Relaxed structures from a DFT study of C on Al's site next to interstitial H in Al2O3 (R-3c)

They can include metastable forms, forms that only their symmetry keeps from distorting, and reference structures, such as a clean host or a free molecule. Many lattices were held, and may come from another functional. Learned potentials proposed many of the starting structures, and made any amorphous part.

A supercell with the defect (31 Al, 1 C, 1 H and 48 O atoms, charge +2), relaxed in r2SCAN:
81
Lattice="4.7596 8.2438 0 9.5191 0 0 4.7596 -2.7479 -8.6642" pbc="T T T"
Al 11.891 -1.37 -8.662
Al 9.521 -0.034 -8.368
Al 14.231 0.003 -8.422
Al 11.897 4.118 -8.411
Al 16.677 4.159 -8.409
O 7.825 -0.104 -7.694
O 15.021 1.497 -7.706
O 8.069 2.724 -7.697
O 5.653 -1.357 -7.591
O 10.243 1.463 -7.552
O 12.818 2.736 -7.6
O 10.245 4.015 -7.595
O 15.024 4.023 -7.561
O 12.628 5.606 -7.597
O 10.437 -1.378 -7.523
O 12.621 -0.1 -7.531
O 17.386 5.616 -7.528
Al 11.877 1.398 -6.724
Al 9.539 5.509 -6.722
Al 14.262 5.466 -6.708
Al 7.169 -1.349 -6.351
Al 14.269 2.71 -6.348
Al 9.489 2.777 -6.34
Al 11.892 -1.384 -6.125
O 8.784 -1.448 -5.471
C 7.133 1.375 -5.451
O 8.747 4.216 -5.467
O 10.976 5.568 -5.459
O 4.051 -1.444 -5.374
O 11.112 0.108 -5.383
O 6.48 0.26 -5.433
O 8.422 1.367 -5.43
O 13.378 1.375 -5.414
O 6.492 2.493 -5.437
O 11.138 2.623 -5.426
O 13.573 4.175 -5.428
O 15.744 5.447 -5.372
Al 9.452 -0.054 -4.494
Al 4.752 0.056 -4.485
Al 7.196 4.096 -4.502
Al 11.869 4.187 -4.523
Al 11.828 1.321 -4.142
Al 14.305 5.448 -4.097
Al 9.53 5.54 -4.101
O 10.392 4.158 -3.391
O 12.698 5.38 -3.384
O 15.009 6.97 -3.251
O 8.048 -0.051 -3.18
O 3.288 0.007 -3.246
O 5.467 1.295 -3.174
O 10.207 1.278 -3.236
O 12.582 2.774 -3.25
O 7.892 2.857 -3.184
O 5.696 4.074 -3.233
O 7.872 5.387 -3.247
O 10.277 7.011 -3.227
Al 7.15 1.349 -2.497
H 12.003 2.995 -2.481
Al 9.633 2.893 -2.44
Al 11.94 6.619 -2.42
Al 7.136 6.87 -2.416
Al 4.683 2.808 -2.345
Al 4.729 -0.003 -1.899
Al 9.529 -0.04 -1.909
Al 7.169 4.159 -1.912
O 1.642 -0.126 -1.088
O 6.444 0.031 -1.119
O 4.032 1.484 -1.077
O 8.659 1.454 -1.13
O 6.308 2.662 -1.133
O 8.799 4.008 -1.096
O 6.423 5.602 -1.082
O 8.589 6.879 -1.083
O 13.355 6.862 -1.088
O 10.987 2.754 -1.04
O 4.051 3.976 -0.98
O 11.182 5.633 -0.984
Al 2.38 1.324 -0.263
Al 4.789 5.518 -0.269
Al 9.487 5.515 -0.274
Al 11.9 4.136 -0.014

A supercell with the defect (75 Al, 1 C, 1 H and 114 O atoms, charge +2), relaxed in PBEsol:
191
Lattice="4.7596 10.9917 -4.3321 7.1393 -9.6178 -4.3321 -11.8989 -1.374 -4.3321" pbc="T T T"
Al 0.019 -0.016 -11.078
Al -2.339 1.402 -10.683
Al -0.014 -2.742 -10.592
Al 2.37 1.381 -10.574
O -3.102 -5.374 -9.758
O 1.673 -2.863 -9.754
O -3.112 -2.839 -9.751
O -0.725 -1.248 -9.754
O -3.281 0.067 -9.753
O -0.749 1.3 -9.756
O -3.034 3.005 -9.766
C -2.383 4.122 -9.779
O -1.091 4.117 -9.763
O -3.026 5.243 -9.77
O -0.934 -4.111 -9.749
O 4.033 -1.26 -9.74
O 1.45 0.002 -9.738
O 6.213 0.015 -9.749
O 4.023 1.261 -9.739
O 1.594 2.86 -9.727
Al -4.742 -5.448 -8.961
Al -0.038 -5.498 -8.9
Al -2.391 -1.35 -8.925
Al 2.391 -1.371 -8.893
Al 7.142 -1.347 -8.899
Al 4.74 2.747 -8.906
Al -0.032 2.714 -8.834
Al -4.781 2.792 -8.837
Al -2.339 6.863 -8.838
Al -4.708 -8.25 -8.395
Al -2.382 -4.1 -8.424
Al 2.296 -4.122 -8.4
Al -4.768 0.027 -8.431
Al 0.01 -0.022 -8.425
Al 4.771 0 -8.398
Al 9.528 -0.018 -8.423
Al 2.352 4.111 -8.421
Al -4.738 8.229 -8.426
O -6.417 -8.35 -7.69
O -6.218 -5.499 -7.693
O 3.179 -5.48 -7.653
O -3.828 -9.634 -7.575
O -1.67 -8.359 -7.564
O 0.699 -6.753 -7.582
O -1.489 -5.493 -7.58
O -4.041 -4.212 -7.598
O 0.671 -4.224 -7.581
O 5.565 -4.156 -7.639
O 3.118 -2.668 -7.587
O -6.408 -2.614 -7.58
O -1.663 -2.621 -7.583
O 7.897 -2.598 -7.588
O 0.931 -1.385 -7.585
O 5.686 -1.371 -7.578
O 10.454 -1.371 -7.583
O -3.837 -1.343 -7.587
O -6.413 -0.098 -7.58
O -1.641 -0.122 -7.589
O 3.11 -0.12 -7.577
O 7.876 -0.087 -7.584
O -4.026 1.526 -7.595
O 0.712 1.471 -7.559
O 5.491 1.504 -7.572
O 10.266 1.481 -7.594
O 3.286 2.746 -7.576
O -6.231 2.763 -7.571
O 8.074 2.77 -7.568
O 0.68 4.002 -7.584
O 5.464 4.009 -7.583
O -6.432 5.608 -7.595
O 3.079 5.599 -7.579
O -3.811 6.838 -7.595
O 0.93 6.89 -7.593
O -6.39 8.116 -7.581
O -1.637 8.134 -7.571
O -4.024 9.721 -7.576
O -4.046 -6.754 -7.536
O -1.474 2.724 -7.524
O -4.046 4.028 -7.522
O -1.625 5.604 -7.525
Al 2.382 -6.804 -6.75
Al -4.762 -2.723 -6.754
Al -2.391 1.311 -6.764
Al -2.382 4.12 -6.763
Al 4.735 5.488 -6.75
Al -2.402 -6.863 -6.724
Al 4.781 -2.845 -6.717
Al -0.018 -2.74 -6.737
Al 9.522 -2.731 -6.738
Al -7.16 1.366 -6.736
Al 2.392 1.363 -6.732
Al 7.152 1.394 -6.736
Al -4.821 5.529 -6.747
Al 0.055 5.538 -6.747
Al -2.38 9.638 -6.731
H 4.834 -6.794 -6.648
Al -4.8 -5.466 -6.358
Al 7.134 6.823 -6.364
Al 2.38 -9.602 -6.257
Al -0.033 -5.502 -6.263
Al -7.148 -1.384 -6.252
Al -2.384 -1.391 -6.267
Al 2.394 -1.381 -6.256
Al 7.129 -1.349 -6.268
Al -9.52 2.752 -6.256
Al 2.388 6.877 -6.259
Al 0.019 2.691 -6.216
Al -4.831 2.765 -6.213
Al 4.765 2.753 -6.249
Al -2.338 6.923 -6.22
O -3.079 2.754 -5.483
O -0.875 4.173 -5.47
O -3.211 5.409 -5.509
O 4.034 -9.739 -5.425
O 6.436 -8.154 -5.434
O 1.658 -8.119 -5.415
O -0.96 -6.872 -5.41
O 3.911 -6.863 -5.402
O -3.175 -5.616 -5.41
O 1.622 -5.621 -5.442
O -5.514 -4.044 -5.426
O -0.749 -4.012 -5.414
O -8.04 -2.793 -5.402
O -3.321 -2.747 -5.424
O 1.441 -2.743 -5.423
O 6.225 -2.713 -5.434
O -10.231 -1.512 -5.412
O -5.493 -1.492 -5.412
O -0.739 -1.488 -5.416
O 4.029 -1.482 -5.406
O -7.865 0.108 -5.407
O -3.134 0.131 -5.437
O 1.654 0.111 -5.412
O 6.421 0.15 -5.415
O -10.43 1.376 -5.401
O -5.691 1.378 -5.408
O -0.946 1.353 -5.384
O 3.834 1.384 -5.407
O -7.878 2.63 -5.416
O 1.646 2.633 -5.406
O 6.437 2.687 -5.409
O 4.032 4.24 -5.41
O -5.541 4.269 -5.429
O 1.433 5.472 -5.421
O 6.258 5.495 -5.431
O 4.036 6.747 -5.423
O -0.683 6.776 -5.432
O 6.446 8.306 -5.418
O 1.657 8.358 -5.418
O 3.847 9.609 -5.417
O 6.415 -5.623 -5.32
O 4.044 -4.011 -5.322
Al 4.795 -8.302 -4.597
Al -2.4 -4.134 -4.586
Al 2.34 -4.124 -4.637
Al -9.509 -0.019 -4.567
Al -4.789 0.001 -4.568
Al 0.014 -0.021 -4.563
Al 4.762 0.014 -4.578
Al 2.375 4.111 -4.566
Al 4.779 8.238 -4.588
Al 4.772 -5.479 -4.364
Al -2.416 4.188 -4.193
Al 2.33 -6.903 -4.097
Al -0.017 -2.755 -4.091
Al -4.75 -2.728 -4.096
Al 4.742 -2.694 -4.09
Al -2.383 1.282 -4.123
Al -7.16 1.383 -4.074
Al 2.374 1.363 -4.072
Al 4.731 5.5 -4.094
Al 0.024 5.558 -4.071
O 3.122 -5.399 -3.385
O 0.912 -4.143 -3.271
O -4.029 -1.241 -3.258
O -1.455 -0.033 -3.255
O -4.018 1.296 -3.262
O 0.88 4.117 -3.257
O 3.085 5.382 -3.255
O -1.657 -2.87 -3.25
O 3.112 -2.877 -3.211
O 0.734 -1.275 -3.248
O -6.214 0.013 -3.245
O 3.304 -0.007 -3.234
O 0.717 1.269 -3.243
O -1.715 2.757 -3.173
O 3.092 2.864 -3.246
Al -2.379 -1.387 -2.406
Al 2.383 -1.394 -2.397
Al 0.001 2.766 -2.341
Al 0.017 -0.014 -1.93

A supercell with the defect (75 Al, 1 C, 1 H and 114 O atoms, charge +2), relaxed in RPBE:
191
Lattice="4.7596 10.9917 -4.3321 7.1393 -9.6178 -4.3321 -11.8989 -1.374 -4.3321" pbc="T T T"
Al 0.018 -0.016 -11.078
Al -2.339 1.402 -10.683
Al -0.014 -2.742 -10.592
Al 2.37 1.381 -10.575
O -3.105 -5.379 -9.758
O 1.671 -2.859 -9.754
O -3.114 -2.835 -9.751
O -0.727 -1.251 -9.754
O -3.277 0.068 -9.752
O -0.752 1.303 -9.756
O -3.036 3.002 -9.765
C -2.383 4.122 -9.779
O -1.088 4.117 -9.763
O -3.028 5.246 -9.769
O -0.93 -4.111 -9.749
O 4.03 -1.263 -9.741
O 1.454 0.002 -9.738
O 6.217 0.015 -9.749
O 4.02 1.265 -9.739
O 1.591 2.856 -9.728
Al -4.743 -5.449 -8.962
Al -0.038 -5.498 -8.899
Al -2.391 -1.35 -8.926
Al 2.391 -1.371 -8.893
Al 7.142 -1.347 -8.899
Al 4.74 2.748 -8.906
Al -0.032 2.714 -8.834
Al -4.782 2.793 -8.837
Al -2.339 6.862 -8.839
Al -4.71 -8.249 -8.396
Al -2.382 -4.1 -8.424
Al 2.297 -4.121 -8.399
Al -4.768 0.027 -8.432
Al 0.01 -0.023 -8.426
Al 4.771 0 -8.398
Al 9.528 -0.017 -8.424
Al 2.352 4.11 -8.422
Al -4.738 8.229 -8.426
O -6.414 -8.345 -7.685
O -6.224 -5.499 -7.689
O -3.832 -9.634 -7.576
O -1.668 -8.355 -7.564
O 0.703 -6.756 -7.581
O -1.494 -5.494 -7.58
O 3.181 -5.476 -7.645
O -4.039 -4.209 -7.598
O 0.673 -4.22 -7.581
O 5.568 -4.159 -7.632
O 3.121 -2.671 -7.587
O -6.406 -2.618 -7.58
O -1.661 -2.625 -7.584
O 7.9 -2.603 -7.588
O 0.927 -1.386 -7.585
O 5.682 -1.372 -7.578
O 10.45 -1.371 -7.583
O -3.841 -1.343 -7.587
O -6.411 -0.094 -7.58
O -1.639 -0.119 -7.589
O 3.112 -0.117 -7.577
O 7.878 -0.084 -7.583
O -4.024 1.524 -7.596
O 0.714 1.467 -7.559
O 5.493 1.5 -7.572
O 10.268 1.478 -7.594
O 3.281 2.746 -7.576
O -6.235 2.763 -7.571
O 8.069 2.77 -7.564
O 0.681 4.005 -7.585
O 5.465 4.013 -7.583
O -6.43 5.604 -7.595
O 3.08 5.595 -7.579
O -3.815 6.837 -7.596
O 0.925 6.891 -7.593
O -6.388 8.119 -7.581
O -1.636 8.138 -7.571
O -4.022 9.717 -7.576
O -4.045 -6.758 -7.536
O -1.48 2.724 -7.528
O -4.044 4.033 -7.525
O -1.622 5.599 -7.529
Al -4.762 -2.723 -6.754
Al -2.391 1.31 -6.766
Al -2.381 4.12 -6.762
Al 4.735 5.488 -6.75
Al -2.402 -6.863 -6.724
Al 2.386 -6.803 -6.747
H 4.853 -6.795 -6.67
Al 4.781 -2.846 -6.718
Al -0.018 -2.74 -6.736
Al 9.523 -2.731 -6.738
Al -7.159 1.366 -6.736
Al 2.392 1.363 -6.732
Al 7.152 1.394 -6.735
Al -4.822 5.53 -6.747
Al 0.056 5.538 -6.747
Al -2.38 9.638 -6.73
Al -4.801 -5.466 -6.359
Al 7.133 6.823 -6.365
Al 2.38 -9.601 -6.257
Al -0.033 -5.502 -6.263
Al -7.148 -1.385 -6.252
Al -2.384 -1.392 -6.268
Al 2.395 -1.382 -6.256
Al 7.129 -1.349 -6.268
Al -9.519 2.753 -6.256
Al 2.388 6.878 -6.259
Al 0.019 2.691 -6.217
Al -4.831 2.765 -6.213
Al 4.765 2.753 -6.249
Al -2.338 6.924 -6.221
O -3.084 2.754 -5.477
O -0.872 4.169 -5.464
O -3.209 5.414 -5.503
O 4.031 -9.735 -5.425
O 6.434 -8.157 -5.434
O 1.655 -8.123 -5.414
O -0.957 -6.872 -5.41
O 3.906 -6.863 -5.398
O -3.179 -5.613 -5.41
O 1.619 -5.617 -5.441
O -5.516 -4.048 -5.426
O -0.752 -4.016 -5.414
O -8.035 -2.794 -5.403
O -3.317 -2.747 -5.424
O 1.446 -2.742 -5.423
O 6.228 -2.713 -5.434
O -10.233 -1.508 -5.412
O -5.496 -1.489 -5.412
O -0.741 -1.484 -5.416
O 4.027 -1.479 -5.406
O -7.867 0.104 -5.406
O -3.136 0.127 -5.438
O 1.652 0.107 -5.412
O 6.419 0.146 -5.415
O -10.425 1.376 -5.401
O -5.686 1.378 -5.409
O -0.942 1.353 -5.384
O 3.839 1.384 -5.407
O -7.88 2.634 -5.416
O 1.644 2.637 -5.407
O 6.435 2.691 -5.409
O 4.03 4.236 -5.41
O -5.541 4.266 -5.428
O 1.437 5.472 -5.422
O 6.262 5.496 -5.431
O -0.686 6.778 -5.431
O 4.034 6.751 -5.423
O 6.445 8.302 -5.418
O 1.655 8.355 -5.418
O 3.851 9.609 -5.417
O 6.412 -5.618 -5.328
O 4.041 -4.016 -5.33
Al 4.793 -8.299 -4.597
Al -2.401 -4.135 -4.586
Al 2.34 -4.124 -4.637
Al -9.509 -0.019 -4.567
Al -4.79 0.001 -4.567
Al 0.015 -0.021 -4.563
Al 4.763 0.014 -4.578
Al 2.376 4.111 -4.566
Al 4.78 8.238 -4.588
Al 4.769 -5.48 -4.366
Al -2.417 4.192 -4.191
Al 2.331 -6.903 -4.096
Al -0.018 -2.755 -4.091
Al -4.751 -2.728 -4.097
Al 4.742 -2.695 -4.091
Al -2.385 1.28 -4.127
Al -7.16 1.383 -4.073
Al 2.374 1.363 -4.073
Al 4.731 5.5 -4.095
Al 0.024 5.556 -4.071
O 3.123 -5.402 -3.377
O 0.907 -4.142 -3.27
O -4.027 -1.244 -3.259
O -1.46 -0.032 -3.255
O -4.016 1.301 -3.262
O 0.878 4.116 -3.257
O 3.087 5.386 -3.255
O -1.655 -2.866 -3.25
O 3.114 -2.874 -3.211
O 0.736 -1.278 -3.248
O -6.219 0.014 -3.245
O 3.3 -0.007 -3.234
O 0.72 1.273 -3.244
O -1.708 2.756 -3.178
O 3.095 2.86 -3.245
Al -2.379 -1.387 -2.406
Al 2.383 -1.395 -2.397
Al 0.007 2.766 -2.34
Al 0.017 -0.014 -1.93
